Relaxed structures from a DFT study of these cases:
- tetrakis(dimethylamido)hafnium adsorbed on a full inhibitor layer of butanal (bound by butanal → C4H7O* + H*; 3.8 per nm²) on bare C54-TiSi2(001)
- the reaction Hf(NMe2)4 → C8H23HfN4* + H* (by C-H scission; Hf(NMe2)4 = tetrakis(dimethylamido)hafnium) at a full inhibitor layer of butanal (bound by butanal → C4H7O* + H*; 3.8 per nm²) on bare C54-TiSi2(001)
- the reaction [C4H7O]* + Hf(NMe2)4 → NMe2* + [C4H7O]Hf(NMe2)3* (Hf(NMe2)4 = tetrakis(dimethylamido)hafnium) at a full inhibitor layer of butanal (bound by butanal → C4H7O* + H*; 3.8 per nm²) on bare C54-TiSi2(001)
- tetrakis(dimethylamido)hafnium adsorbed on a full inhibitor layer of butanal (bound by butanal → C4H7O* + H*; 3.8 per nm²), less one molecule per cell, on bare C54-TiSi2(001)
- the reaction [C4H7O]* + Hf(NMe2)4 → NMe2* + [C4H7O]Hf(NMe2)3* (Hf(NMe2)4 = tetrakis(dimethylamido)hafnium) at a full inhibitor layer of butanal (bound by butanal → C4H7O* + H*; 3.8 per nm²), less one molecule per cell, on bare C54-TiSi2(001)
- the reaction Hf(NMe2)4 → C8H23HfN4* + H* (by C-H scission; Hf(NMe2)4 = tetrakis(dimethylamido)hafnium) at a full inhibitor layer of butanal (bound by butanal → C4H7O* + H*; 3.8 per nm²), less one molecule per cell, on bare C54-TiSi2(001)
- the reaction Hf(NMe2)4 → Hf(NMe2)3* + NMe2* (Hf(NMe2)4 = tetrakis(dimethylamido)hafnium) at a full inhibitor layer of butanal (bound by butanal → C4H7O* + H*; 3.8 per nm²), less one molecule per cell, on bare C54-TiSi2(001)

They can include metastable forms and reference structures, such as a clean host or a free molecule. Learned potentials proposed many of the starting structures, and made any amorphous part.

A slab (C32H72HfN4O6Si64Ti32), relaxed in r2SCAN+rVV10 with the first 48 atoms held:
211
Lattice="12.5473 0 0 -1.763 12.492 0 0 0 30" pbc="T T F"
Si 4.962 0.254 6
Ti 2.242 0.781 6
Si 12.07 1.307 6
Si 9.447 1.816 6
Ti 6.727 2.342 6
Si 4.008 2.869 6
Si 1.384 3.377 6
Ti 11.212 3.904 6
Si 8.493 4.43 6
Si 5.869 4.939 6
Ti 3.15 5.465 6
Si 0.43 5.992 6
Si 10.354 6.5 6
Ti 7.634 7.027 6
Si 4.915 7.553 6
Si 2.292 8.062 6
Ti -0.428 8.588 6
Si 9.4 9.115 6
Si 6.776 9.623 6
Ti 4.057 10.15 6
Si 1.338 10.676 6
Si -1.286 11.184 6
Ti 8.542 11.711 6
Si 5.822 12.238 6
Ti 0 0 8.127
Si 9.828 0.527 8.127
Si 7.204 1.035 8.127
Ti 4.485 1.562 8.127
Si 1.765 2.088 8.127
Si 11.689 2.596 8.127
Ti 8.97 3.123 8.127
Si 6.25 3.65 8.127
Si 3.627 4.158 8.127
Ti 0.907 4.684 8.127
Si 10.735 5.211 8.127
Si 8.112 5.719 8.127
Ti 5.392 6.246 8.127
Si 2.673 6.773 8.127
Si 0.049 7.281 8.127
Ti 9.877 7.808 8.127
Si 7.158 8.334 8.127
Si 4.534 8.842 8.127
Ti 1.815 9.369 8.127
Si -0.905 9.896 8.127
Si 9.019 10.404 8.127
Ti 6.299 10.931 8.127
Si 3.58 11.457 8.127
Si 0.956 11.965 8.127
Ti 2.704 3.135 10.234
Si -0.017 3.684 10.23
Ti 7.168 4.683 10.206
Si 4.454 5.227 10.222
Ti 6.245 -0.001 10.33
Si 3.589 0.57 10.321
Si 0.906 1.044 10.263
Ti 10.784 1.587 10.276
Si 8.078 2.134 10.289
Si 5.394 2.603 10.294
Si 9.86 4.172 10.267
Si 1.873 5.705 10.312
Ti 11.658 6.262 10.342
Si 8.944 6.755 10.282
Si 6.299 7.245 10.254
Ti 3.599 7.765 10.264
Si 0.907 8.345 10.283
Si 10.77 8.817 10.281
Si 5.389 9.912 10.296
Si 2.718 10.361 10.308
Ti 0.008 10.954 10.284
Si 9.877 11.479 10.268
Si 7.169 11.974 10.332
Ti 8.067 9.334 10.352
Si 11.129 0.172 12.307
Ti 0.51 2.433 12.327
Si 10.586 3.118 12.343
Si 7.42 3.361 12.347
Si 6.809 5.975 12.28
Si 3.348 9.102 12.321
Si 0.275 9.579 12.345
Si 5.882 1.396 12.388
Si 2.994 1.83 12.42
Si 2.21 4.366 12.364
Si 11.32 7.744 12.434
Ti 5.865 8.545 12.402
Ti 10.281 10.212 12.436
Si 7.698 10.795 12.417
Si -0.266 12.449 12.351
Ti 8.559 0.909 12.524
Ti 4.884 3.99 12.484
Si -0.21 4.965 12.458
Ti 9.381 5.433 12.502
Si 3.926 6.457 12.464
Ti 1.39 7.139 12.482
Si 8.403 7.95 12.485
Si 4.748 11.086 12.451
Ti 2.231 11.669 12.46
H 5.946 5.28 13.415
H 4.909 7.298 13.489
O 9.611 2.395 13.565
H 2.811 6.759 13.612
H 7.341 8.343 13.644
O 1.24 10.16 13.638
H 3.665 11.469 13.627
C -1.719 12.347 13.619
C 4.47 1.874 13.713
C 8.736 3.599 13.692
H 0.196 5.988 13.674
C 9.93 7.417 13.733
C 2.063 8.892 13.739
C 6.233 11.157 13.715
O 8.203 0.01 14.135
O 10.7 11.008 14.097
O 4.782 3.186 14.174
O 9.995 6.064 14.151
H -0.025 1.894 14.438
H 3.842 0 14.682
H 5.865 9.237 14.692
H 9.435 9.287 14.732
C 0.033 0.835 14.792
C 4.205 1.013 14.95
C 9.732 8.265 14.986
C 5.971 10.308 14.956
H 10.475 0.549 15.11
H 7.618 5.757 15.12
H 3.488 8.14 15.129
C 2.651 8.846 15.132
C 8.543 3.81 15.175
H 6.23 0.396 15.317
H 2.37 3.446 15.272
H -0.803 8.862 15.313
H 0.974 0.766 15.352
H 6.492 4.43 15.384
H 3.082 9.836 15.35
H 4.994 10.595 15.365
H 3.372 1.474 15.499
H 8.891 7.825 15.537
H 8.321 2.823 15.612
H 9.515 4.115 15.588
C 7.487 4.803 15.641
H 8.014 10.3 15.63
C 11.385 0.611 15.714
H 1.98 5.118 15.682
C 5.421 0.891 15.86
C 10.972 8.316 15.859
H 11.342 7.3 16.014
H 1.187 7.553 16.029
H 5.781 1.901 16.081
H 0.866 3.819 16.141
C 1.927 4.08 16.054
C 7.017 10.443 16.053
H 9.748 12.123 16.182
H 11.12 2.676 16.311
C 1.705 8.486 16.272
H 0.938 9.26 16.356
H 6.99 11.471 16.424
H 4.557 3.771 16.53
C 11.23 1.689 16.769
H 6.826 8.425 16.828
H 4.063 5.418 16.915
H 10.326 10.013 17.035
H 2.892 11.67 16.956
C 7.582 5.039 17.143
C 5.111 0.153 17.154
C 10.698 8.997 17.191
C 6.767 9.458 17.186
N 2.606 3.937 17.327
C 3.988 4.368 17.251
H 11.422 5.494 17.345
H 2.06 0.569 17.423
H 10.34 1.511 17.377
H 12.087 1.727 17.447
H 8.551 5.473 17.408
H 6.802 5.718 17.492
H 3.187 7.547 17.551
C 2.448 8.352 17.595
H 5.771 9.599 17.615
H 7.476 4.101 17.696
H 4.256 12.476 17.738
H 4.415 0.721 17.776
H 0.525 5.968 17.779
H 9.944 8.448 17.763
H -0.947 9.06 17.804
H 2.98 9.276 17.844
H 7.498 9.574 17.988
H -1.078 12.206 18.148
H 4.463 4.296 18.232
C -0.425 5.611 18.189
C 1.614 0.263 18.371
H 1.764 8.133 18.417
H 10.301 3.74 18.614
H -0.828 6.406 18.836
H 0.54 12.039 18.847
N -0.248 4.366 18.905
Hf 1.566 3.429 18.996
N 1.367 1.41 19.209
C 11.04 3.875 19.419
H 11.168 2.908 19.913
H 10.599 4.57 20.148
H 12.309 0.567 20.321
H 1.882 6.078 20.427
C 0.747 1.038 20.466
N 2.651 4.128 20.569
H 1.37 0.333 21.037
H 3.593 2.302 20.996
C 2.59 5.499 21.028
H 3.571 5.994 20.958
H 0.598 1.918 21.106
H 4.595 3.729 21.307
C 3.569 3.334 21.357
H 2.265 5.567 22.077
H 3.282 3.313 22.42

A slab (C32H72HfN4O6Si64Ti32), relaxed in r2SCAN+rVV10 with the first 48 atoms held:
211
Lattice="12.5473 0 0 -1.763 12.492 0 0 0 30" pbc="T T F"
Si 4.962 0.254 6
Ti 2.242 0.781 6
Si 12.07 1.307 6
Si 9.447 1.816 6
Ti 6.727 2.342 6
Si 4.008 2.869 6
Si 1.384 3.377 6
Ti 11.212 3.904 6
Si 8.493 4.43 6
Si 5.869 4.939 6
Ti 3.15 5.465 6
Si 0.43 5.992 6
Si 10.354 6.5 6
Ti 7.634 7.027 6
Si 4.915 7.553 6
Si 2.292 8.062 6
Ti -0.428 8.588 6
Si 9.4 9.115 6
Si 6.776 9.623 6
Ti 4.057 10.15 6
Si 1.338 10.676 6
Si -1.286 11.184 6
Ti 8.542 11.711 6
Si 5.822 12.238 6
Ti 0 0 8.127
Si 9.828 0.527 8.127
Si 7.204 1.035 8.127
Ti 4.485 1.562 8.127
Si 1.765 2.088 8.127
Si 11.689 2.596 8.127
Ti 8.97 3.123 8.127
Si 6.25 3.65 8.127
Si 3.627 4.158 8.127
Ti 0.907 4.684 8.127
Si 10.735 5.211 8.127
Si 8.112 5.719 8.127
Ti 5.392 6.246 8.127
Si 2.673 6.773 8.127
Si 0.049 7.281 8.127
Ti 9.877 7.808 8.127
Si 7.158 8.334 8.127
Si 4.534 8.842 8.127
Ti 1.815 9.369 8.127
Si -0.905 9.896 8.127
Si 9.019 10.404 8.127
Ti 6.299 10.931 8.127
Si 3.58 11.457 8.127
Si 0.956 11.965 8.127
Ti 2.703 3.137 10.229
Si -0.018 3.683 10.228
Ti 7.167 4.682 10.208
Si 4.454 5.222 10.224
Si 3.589 0.57 10.319
Si 0.906 1.045 10.258
Ti 10.784 1.588 10.275
Si 8.077 2.135 10.289
Si 5.393 2.604 10.295
Si 9.859 4.174 10.269
Si 1.875 5.703 10.311
Ti 11.658 6.261 10.341
Si 8.946 6.753 10.285
Si 6.301 7.243 10.255
Ti 3.601 7.763 10.262
Si 0.908 8.346 10.281
Si 10.767 8.819 10.281
Si 5.39 9.913 10.298
Si 2.717 10.361 10.307
Ti 0.007 10.953 10.282
Si 9.874 11.484 10.275
Si 7.171 11.975 10.335
Ti 4.483 12.49 10.332
Ti 8.067 9.337 10.357
Si 11.128 0.188 12.319
Ti 0.51 2.427 12.323
Si 10.587 3.116 12.34
Si 7.416 3.358 12.35
Si 6.805 5.971 12.284
Si 3.347 9.101 12.315
Si 0.275 9.576 12.345
Si -0.265 12.447 12.339
Si 5.879 1.393 12.388
Si 2.992 1.837 12.408
Si 2.211 4.361 12.364
Si 11.315 7.742 12.429
Ti 5.862 8.541 12.404
Ti 10.283 10.212 12.439
Si 7.701 10.804 12.424
Ti 8.56 0.913 12.528
Ti 4.878 3.985 12.495
Si -0.208 4.96 12.455
Ti 9.379 5.43 12.514
Si 3.93 6.456 12.459
Ti 1.387 7.135 12.475
Si 8.398 7.948 12.485
Si 4.748 11.083 12.456
Ti 2.233 11.671 12.46
H 5.941 5.276 13.42
H 4.903 7.3 13.494
O 9.611 2.402 13.566
H 2.811 6.756 13.596
H 7.333 8.342 13.644
O 1.243 10.153 13.636
H 3.665 11.469 13.631
C -1.718 12.379 13.619
C 4.464 1.874 13.706
C 8.726 3.597 13.702
H 0.188 5.988 13.664
C 9.923 7.428 13.728
C 2.06 8.881 13.729
C 6.234 11.163 13.72
O 8.191 0.021 14.136
O 10.686 11.042 14.092
O 4.783 3.177 14.185
O 9.978 6.077 14.162
H 0.115 1.928 14.449
H 2.051 12.479 14.632
H 5.879 9.248 14.71
H 9.43 9.312 14.702
C 0.125 0.863 14.792
C 4.162 0.999 14.923
C 9.739 8.296 14.969
C 5.98 10.32 14.966
H 3.476 8.095 15.109
C 2.66 8.826 15.116
C 8.52 3.779 15.189
H 7.602 5.73 15.179
H 6.211 0.497 15.335
H 1.087 0.74 15.309
H 10.572 0.805 15.256
H -0.787 8.894 15.263
H 3.126 9.801 15.321
H 3.301 1.445 15.442
H 1.889 3.65 15.428
H 6.465 4.395 15.358
H 2.006 5.408 15.374
H 5.005 10.608 15.378
H 8.905 7.863 15.537
H 8.295 2.784 15.604
H 9.489 4.077 15.615
H 8.027 10.328 15.635
C 7.451 4.758 15.66
C 11.526 0.712 15.784
C 10.988 8.367 15.827
C 5.338 0.866 15.882
C 1.65 4.567 15.994
H 11.353 7.351 15.997
H 0.561 4.647 16.062
H 1.183 7.575 16.052
C 7.03 10.473 16.058
H 5.601 1.867 16.238
H 9.804 12.186 16.179
C 1.722 8.502 16.272
H 0.973 9.293 16.357
H 7.001 11.507 16.414
H 11.507 2.748 16.541
H 4.051 3.66 16.615
H 4.112 5.421 16.696
H 2.984 11.442 16.708
C 11.605 1.725 16.914
H 6.854 8.467 16.868
H 10.418 10.114 16.968
C 10.731 9.081 17.145
C 3.254 12.443 17.055
C 3.707 4.526 17.199
C 7.49 4.935 17.172
C 6.786 9.505 17.207
N 2.262 4.566 17.299
H 10.939 5.517 17.301
H 0.01 1.66 17.449
H 8.448 5.351 17.496
H 6.699 5.608 17.512
H 3.217 7.555 17.525
H 4.177 0.33 17.64
H 10.807 1.562 17.64
C 2.488 8.368 17.581
H 5.788 9.646 17.632
H 7.354 3.978 17.686
H 9.94 8.584 17.712
H 4.11 12.343 17.726
H -0.921 9.105 17.772
H 3.03 9.288 17.818
H -0.185 6.384 17.891
H 7.513 9.643 18.009
H 4.171 4.463 18.19
C 11.486 5.798 18.215
H 2.492 1.876 18.307
H 1.822 8.144 18.417
H 10.104 3.566 18.69
H 10.847 6.483 18.793
N -0.654 4.644 18.989
Hf 1.359 4.585 19.133
C 2.475 1.712 19.388
C 10.772 3.896 19.499
H 1.875 0.81 19.584
H 3.505 1.489 19.711
H 11.121 3.011 20.034
H 3.969 5.772 20.046
N 1.944 2.874 20.067
H 10.164 4.5 20.19
H 3.552 7.484 20.198
N 1.917 6.14 20.341
C 3.307 6.474 20.562
H 1.198 8.096 20.73
H -0.006 6.798 20.864
C 1.041 7.051 21.045
C 1.958 2.704 21.506
H 3.567 6.44 21.631
H 1.327 1.859 21.821
H 2.974 2.507 21.881
H 1.588 3.603 22.004
H 1.212 7.019 22.132

A slab (C32H72HfN4O6Si64Ti32), relaxed in r2SCAN+rVV10 with the first 48 atoms held:
211
Lattice="12.5473 0 0 -1.763 12.492 0 0 0 30" pbc="T T F"
Si 4.962 0.254 6
Ti 2.242 0.781 6
Si 12.07 1.307 6
Si 9.447 1.816 6
Ti 6.727 2.342 6
Si 4.008 2.869 6
Si 1.384 3.377 6
Ti 11.212 3.904 6
Si 8.493 4.43 6
Si 5.869 4.939 6
Ti 3.15 5.465 6
Si 0.43 5.992 6
Si 10.354 6.5 6
Ti 7.634 7.027 6
Si 4.915 7.553 6
Si 2.292 8.062 6
Ti -0.428 8.588 6
Si 9.4 9.115 6
Si 6.776 9.623 6
Ti 4.057 10.15 6
Si 1.338 10.676 6
Si -1.286 11.184 6
Ti 8.542 11.711 6
Si 5.822 12.238 6
Ti 0 0 8.127
Si 9.828 0.527 8.127
Si 7.204 1.035 8.127
Ti 4.485 1.562 8.127
Si 1.765 2.088 8.127
Si 11.689 2.596 8.127
Ti 8.97 3.123 8.127
Si 6.25 3.65 8.127
Si 3.627 4.158 8.127
Ti 0.907 4.684 8.127
Si 10.735 5.211 8.127
Si 8.112 5.719 8.127
Ti 5.392 6.246 8.127
Si 2.673 6.773 8.127
Si 0.049 7.281 8.127
Ti 9.877 7.808 8.127
Si 7.158 8.334 8.127
Si 4.534 8.842 8.127
Ti 1.815 9.369 8.127
Si -0.905 9.896 8.127
Si 9.019 10.404 8.127
Ti 6.299 10.931 8.127
Si 3.58 11.457 8.127
Si 0.956 11.965 8.127
Ti 2.703 3.136 10.233
Si -0.018 3.683 10.229
Ti 7.168 4.684 10.207
Si 4.454 5.226 10.224
Ti 6.246 -0.001 10.327
Si 3.587 0.571 10.321
Si 0.906 1.044 10.266
Ti 10.783 1.586 10.276
Si 8.079 2.133 10.289
Si 5.392 2.605 10.293
Si 9.861 4.172 10.266
Si 1.87 5.705 10.311
Ti 11.657 6.264 10.339
Si 8.944 6.755 10.284
Si 6.3 7.245 10.256
Ti 3.599 7.764 10.265
Si 0.907 8.347 10.282
Si 10.771 8.818 10.282
Si 5.389 9.909 10.295
Si 2.716 10.362 10.309
Ti 0.006 10.957 10.286
Si 9.876 11.477 10.267
Si 7.169 11.972 10.332
Ti 8.067 9.333 10.353
Si 11.124 0.166 12.304
Ti 0.507 2.439 12.33
Si 10.579 3.113 12.342
Si 7.417 3.357 12.345
Si 6.81 5.977 12.283
Si 3.351 9.101 12.319
Si 0.277 9.582 12.347
Si 5.883 1.394 12.381
Si 2.991 1.83 12.417
Si 2.214 4.37 12.361
Si -0.207 4.966 12.447
Si 11.324 7.745 12.436
Ti 5.869 8.546 12.408
Ti 10.284 10.213 12.438
Si 7.7 10.792 12.417
Si 4.751 11.086 12.444
Si -0.269 12.454 12.358
Ti 8.557 0.905 12.527
Ti 4.882 3.988 12.491
Ti 9.381 5.428 12.499
Si 3.931 6.457 12.466
Ti 1.394 7.141 12.48
Si 8.415 7.957 12.494
Ti 2.233 11.675 12.462
H 5.95 5.273 13.418
H 4.911 7.3 13.494
O 9.608 2.393 13.571
H 2.812 6.757 13.612
H 7.35 8.346 13.65
O 1.245 10.16 13.636
H 3.674 11.463 13.62
C -1.729 12.352 13.62
C 4.469 1.861 13.706
C 8.728 3.597 13.692
H 0.204 6.003 13.651
C 9.943 7.41 13.742
C 2.066 8.892 13.738
C 6.233 11.152 13.709
O 8.203 0.004 14.137
O 10.002 6.053 14.147
O 10.706 11.011 14.097
O 4.786 3.169 14.176
H -0.174 1.892 14.425
H 2.17 12.431 14.639
H 5.825 9.231 14.672
C -0.009 0.849 14.789
H 9.508 9.281 14.763
C 4.207 0.974 14.927
C 5.964 10.297 14.944
C 9.756 8.244 15.006
H 7.603 5.757 15.109
H 3.493 8.137 15.124
C 2.665 8.855 15.127
H 10.485 0.349 15.172
H 2.276 3.327 15.155
C 8.534 3.812 15.174
H 0.954 0.864 15.315
H 3.112 9.84 15.33
H 6.258 0.499 15.357
H 3.321 1.355 15.448
H 6.486 4.433 15.429
H -0.747 8.703 15.353
H 4.999 10.606 15.365
H -0.091 4.061 15.465
H 8.888 7.831 15.538
H 8.31 2.828 15.614
H 9.509 4.117 15.58
C 7.488 4.812 15.65
H 8.012 10.236 15.597
H 2.864 4.886 15.739
C 11.394 0.528 15.754
C 5.396 0.925 15.88
C 10.983 8.226 15.899
H 0.51 5.62 16.014
H 1.177 7.606 16.041
C 7.023 10.392 16.032
H 5.669 1.956 16.127
C 2.519 3.891 16.07
H 11.278 7.189 16.081
H 9.874 12.073 16.243
H 10.791 2.528 16.305
C 1.728 8.519 16.281
C 0.259 4.607 16.358
H 0.989 9.317 16.387
H 7.02 11.413 16.422
H 3.379 3.388 16.533
C 11.124 1.609 16.787
H 6.794 8.365 16.773
H 2.988 11.624 16.925
N 1.394 3.962 16.97
H 10.466 9.994 17.038
H -0.579 4.673 17.056
C 7.633 5.075 17.144
C 5.093 0.147 17.152
C 10.744 8.952 17.215
C 6.764 9.392 17.15
H 1.223 0.502 17.321
H 12.012 1.849 17.378
H 8.613 5.508 17.366
H 10.339 1.295 17.478
H 6.869 5.765 17.506
H 3.206 7.512 17.508
C 2.492 8.337 17.586
H 5.777 9.548 17.596
H 4.309 0.639 17.735
H 7.542 4.148 17.718
H 5.98 0.066 17.784
H 9.936 8.479 17.781
H -0.91 8.946 17.843
H 3.054 9.238 17.847
H 7.508 9.477 17.944
H 4.396 4.78 18.018
H 0.637 11.964 18.146
C 1.58 0.19 18.303
H 1.817 8.115 18.416
H -0.998 12.129 18.796
Hf 1.722 3.35 18.879
N 2.005 1.33 19.084
C 4.431 4.937 19.1
H 4.518 6.022 19.27
H 5.36 4.478 19.471
H 11.316 5.435 19.541
H 0.504 5.784 19.534
N 3.262 4.385 19.748
N 0.028 3.765 19.899
C -0.273 5.179 20.019
H 3.521 0.29 20.145
H 10.582 3.089 20.056
C 2.621 0.897 20.327
H 11.832 1.876 20.391
C 11.571 2.929 20.512
H 1.931 0.286 20.929
H 2.924 1.754 20.936
H -0.329 5.502 21.07
C 3.294 4.618 21.177
H 3.343 5.693 21.413
H 11.469 3.136 21.588
H 4.168 4.145 21.652
H 2.396 4.219 21.657

A slab (C24H48O6Si64Ti32), relaxed in r2SCAN+rVV10 with the first 48 atoms held:
174
Lattice="12.5473 0 0 -1.763 12.492 0 0 0 25" pbc="T T F"
Si 4.962 0.254 6
Ti 2.242 0.781 6
Si 12.07 1.307 6
Si 9.447 1.816 6
Ti 6.727 2.342 6
Si 4.008 2.869 6
Si 1.384 3.377 6
Ti 11.212 3.904 6
Si 8.493 4.43 6
Si 5.869 4.939 6
Ti 3.15 5.465 6
Si 0.43 5.992 6
Si 10.354 6.5 6
Ti 7.634 7.027 6
Si 4.915 7.553 6
Si 2.292 8.062 6
Ti -0.428 8.588 6
Si 9.4 9.115 6
Si 6.776 9.623 6
Ti 4.057 10.15 6
Si 1.338 10.676 6
Si -1.286 11.184 6
Ti 8.542 11.711 6
Si 5.822 12.238 6
Ti 0 0 8.127
Si 9.828 0.527 8.127
Si 7.204 1.035 8.127
Ti 4.485 1.562 8.127
Si 1.765 2.088 8.127
Si 11.689 2.596 8.127
Ti 8.97 3.123 8.127
Si 6.25 3.65 8.127
Si 3.627 4.158 8.127
Ti 0.907 4.684 8.127
Si 10.735 5.211 8.127
Si 8.112 5.719 8.127
Ti 5.392 6.246 8.127
Si 2.673 6.773 8.127
Si 0.049 7.281 8.127
Ti 9.877 7.808 8.127
Si 7.158 8.334 8.127
Si 4.534 8.842 8.127
Ti 1.815 9.369 8.127
Si -0.905 9.896 8.127
Si 9.019 10.404 8.127
Ti 6.299 10.931 8.127
Si 3.58 11.457 8.127
Si 0.956 11.965 8.127
Ti 2.702 3.138 10.23
Si -0.019 3.682 10.227
Ti 7.167 4.684 10.208
Si 4.454 5.222 10.225
Ti 6.245 -0.001 10.331
Si 3.587 0.572 10.319
Si 0.906 1.044 10.258
Ti 10.784 1.587 10.273
Si 8.077 2.133 10.287
Si 5.392 2.605 10.295
Si 9.859 4.172 10.265
Si 1.878 5.699 10.318
Ti 11.657 6.262 10.345
Si 8.943 6.756 10.283
Si 6.3 7.244 10.255
Ti 3.6 7.762 10.264
Si 0.908 8.344 10.281
Si 10.768 8.819 10.282
Si 5.389 9.912 10.297
Si 2.716 10.362 10.306
Ti 0.008 10.954 10.281
Si 9.875 11.481 10.273
Si 7.17 11.973 10.333
Ti 8.066 9.338 10.356
Si 11.126 0.182 12.315
Ti 0.505 2.423 12.322
Si 10.585 3.117 12.336
Si 7.417 3.356 12.343
Si 6.802 5.971 12.286
Si 3.344 9.103 12.315
Si 0.277 9.579 12.342
Si -0.268 12.447 12.342
Si 5.878 1.393 12.389
Si 2.993 1.844 12.407
Si 2.211 4.35 12.38
Si 11.314 7.748 12.435
Ti 5.862 8.542 12.403
Ti 10.283 10.214 12.442
Si 7.698 10.799 12.423
Ti 8.553 0.906 12.523
Ti 4.877 3.982 12.501
Si -0.206 4.96 12.456
Ti 9.376 5.428 12.5
Si 3.928 6.455 12.462
Ti 1.387 7.137 12.477
Si 8.401 7.95 12.488
Si 4.746 11.083 12.453
Ti 2.231 11.672 12.459
H 5.953 5.27 13.427
H 4.906 7.298 13.491
O 9.61 2.39 13.555
H 2.808 6.754 13.603
H 7.339 8.348 13.645
O 1.239 10.156 13.637
H 3.663 11.472 13.63
C -1.724 12.369 13.623
C 4.471 1.883 13.706
C 8.734 3.591 13.689
H 0.201 5.981 13.67
C 9.926 7.413 13.736
C 2.061 8.888 13.731
C 6.23 11.164 13.717
O 8.186 0.021 14.136
O 9.989 6.06 14.146
O 10.679 11.034 14.102
O 4.799 3.18 14.193
H 0.127 1.92 14.442
H 3.788 0.003 14.621
H 5.869 9.248 14.705
H 9.481 9.292 14.738
C 0.111 0.858 14.792
C 4.139 1.012 14.918
C 9.733 8.258 14.991
C 5.976 10.32 14.962
H 7.635 5.736 15.15
H 3.5 8.135 15.104
C 2.662 8.84 15.118
H 10.55 0.798 15.219
C 8.548 3.782 15.176
H 1.063 0.723 15.324
H -0.765 8.698 15.332
H 3.097 9.828 15.331
H 6.158 0.445 15.388
H 3.273 1.469 15.417
H 6.504 4.412 15.424
H 5.002 10.612 15.375
H 8.865 7.85 15.525
H 8.315 2.791 15.596
H 9.527 4.065 15.585
H 8.022 10.295 15.631
C 7.506 4.779 15.665
C 11.493 0.741 15.769
C 5.292 0.874 15.903
C 10.956 8.254 15.892
H 1.229 7.531 16.044
H 11.237 7.22 16.114
C 7.029 10.468 16.052
H 5.587 1.878 16.22
H 9.771 12.236 16.217
C 1.734 8.476 16.27
H 11.489 2.814 16.4
H 0.956 9.238 16.358
H 7.021 11.507 16.392
C 11.541 1.816 16.844
H 2.809 11.523 16.797
H 6.814 8.478 16.892
H 10.475 10.08 16.948
C 4.909 0.025 17.107
C 7.634 4.998 17.167
C 10.714 9.037 17.173
C 6.763 9.523 17.215
H -0.083 1.758 17.427
H 8.611 5.421 17.416
H 10.702 1.72 17.536
H 6.866 5.68 17.537
H 3.263 7.585 17.525
C 2.499 8.365 17.583
H 5.766 9.688 17.632
H 4.094 0.483 17.672
H 7.533 4.056 17.713
H 9.878 8.615 17.738
H -0.955 9.026 17.821
H 3.005 9.303 17.825
H 3.991 12.387 17.786
H 7.489 9.66 18.017
H 1.835 8.121 18.414
